Relaxed surfaces of HfSe2Ca3P2 (R-3m)

Miller indices refer to the conventional cell with roughly a = 4.0 Å, c = 40.6 Å. A slab's termination, or an adsorbate's site, needn't be the most stable one. Unless it was free, the lattice is the bulk crystal's, which may come from another functional.

A (01-18) slab with H2O added as an adsorbate (Ca24H2Hf8OP16Se16), relaxed in r2SCAN+rVV10 with the first 32 atoms held:
67
Lattice="7.9428 0 0 0 16.3045 0 0 0 23.8612" pbc="T T F"
Se 0 0.279 6.139
Se 3.971 0.279 6.139
Se 0 4.591 6.121
Se 3.971 4.591 6.121
Ca 1.986 2.432 6.215
Ca 5.957 2.432 6.215
Ca 1.986 14.41 6.386
Ca 5.957 14.41 6.386
Ca 1.986 6.694 6.453
Ca 5.957 6.694 6.453
P 0 12.225 6.475
P 3.971 12.225 6.475
P 0 8.76 6.708
P 3.971 8.76 6.708
Hf 1.986 10.556 6.914
Hf 5.957 10.556 6.914
Ca 0 0.419 9.108
Ca 3.971 0.419 9.108
Se 1.986 2.539 9.094
Se 5.957 2.539 9.094
Ca 0 4.643 9.077
Ca 3.971 4.643 9.077
Hf 0 8.543 9.342
Hf 3.971 8.543 9.342
Se 1.986 14.643 9.283
Se 5.957 14.643 9.283
P 1.986 6.766 9.357
P 5.957 6.766 9.357
P 1.986 10.399 9.403
P 5.957 10.399 9.403
Ca 0 12.557 9.374
Ca 3.971 12.557 9.374
Ca 1.977 2.652 11.996
Ca 5.963 2.652 11.995
P 3.97 4.794 11.959
P 7.941 4.805 11.974
Hf 1.97 6.644 12.018
Hf 5.971 6.645 12.016
P 0 8.431 12.009
P 3.972 8.431 11.993
Se -0.001 0.555 12.076
Se 3.971 0.558 12.076
Ca 1.987 14.777 12.246
Ca 5.955 14.777 12.246
Ca 1.987 10.551 12.279
Ca 5.955 10.551 12.279
Se 0 12.658 12.267
Se 3.971 12.658 12.269
Hf 3.965 4.655 14.443
Hf 7.93 4.661 14.532
P 2.009 6.451 14.644
P 5.934 6.452 14.645
P 2.002 2.954 14.904
P 5.943 2.954 14.907
Ca 0 8.503 14.914
Ca 3.971 8.516 14.886
Ca 0 0.765 14.952
Ca 3.97 0.774 14.964
Ca 3.971 12.76 15.143
Ca 7.942 12.761 15.14
Se 1.983 10.608 15.242
Se 5.959 10.608 15.242
Se 1.985 14.911 15.222
Se 5.957 14.912 15.222
O 0.023 4.773 16.892
H 0.816 4.235 17.053
H 7.209 4.196 17.085

A (01-18) slab with H2O added as an adsorbate (Ca24H2Hf8OP16Se16), relaxed in r2SCAN+rVV10 with the first 32 atoms held:
67
Lattice="7.9428 0 0 0 16.3045 0 0 0 23.8612" pbc="T T F"
Se 0 0.279 6.139
Se 3.971 0.279 6.139
Se 0 4.591 6.121
Se 3.971 4.591 6.121
Ca 1.986 2.432 6.215
Ca 5.957 2.432 6.215
Ca 1.986 14.41 6.386
Ca 5.957 14.41 6.386
Ca 1.986 6.694 6.453
Ca 5.957 6.694 6.453
P 0 12.225 6.475
P 3.971 12.225 6.475
P 0 8.76 6.708
P 3.971 8.76 6.708
Hf 1.986 10.556 6.914
Hf 5.957 10.556 6.914
Ca 0 0.419 9.108
Ca 3.971 0.419 9.108
Se 1.986 2.539 9.094
Se 5.957 2.539 9.094
Ca 0 4.643 9.077
Ca 3.971 4.643 9.077
Hf 0 8.543 9.342
Hf 3.971 8.543 9.342
Se 1.986 14.643 9.283
Se 5.957 14.643 9.283
P 1.986 6.766 9.357
P 5.957 6.766 9.357
P 1.986 10.399 9.403
P 5.957 10.399 9.403
Ca 0 12.557 9.374
Ca 3.971 12.557 9.374
Ca 1.98 2.634 11.995
Ca 5.961 2.634 11.995
P -0.001 4.8 11.953
P 3.971 4.799 11.955
Hf 1.987 6.661 12.014
Hf 5.954 6.661 12.014
P 3.97 8.434 12.002
P 7.942 8.433 12
Se 3.97 0.557 12.08
Se 7.942 0.555 12.092
Ca 1.985 10.559 12.283
Ca 5.956 10.559 12.283
Se 3.97 12.656 12.263
Se 7.942 12.657 12.267
Ca 1.982 14.78 12.254
Ca 5.959 14.78 12.253
Hf 3.969 4.658 14.442
Hf 7.94 4.658 14.434
P 1.981 6.452 14.647
P 5.958 6.453 14.646
P 1.993 2.994 14.895
P 5.946 2.994 14.898
Ca 3.969 8.509 14.906
Ca 7.941 8.51 14.903
Ca 3.969 0.776 14.97
Ca 7.939 0.731 15.065
Ca 3.968 12.754 15.144
Ca 7.94 12.764 15.15
Se 1.981 10.604 15.239
Se 5.956 10.604 15.239
Se 1.998 14.896 15.213
Se 5.939 14.895 15.212
H 7.185 2.277 17.15
H 0.766 2.267 17.159
O -0.001 1.683 17.29
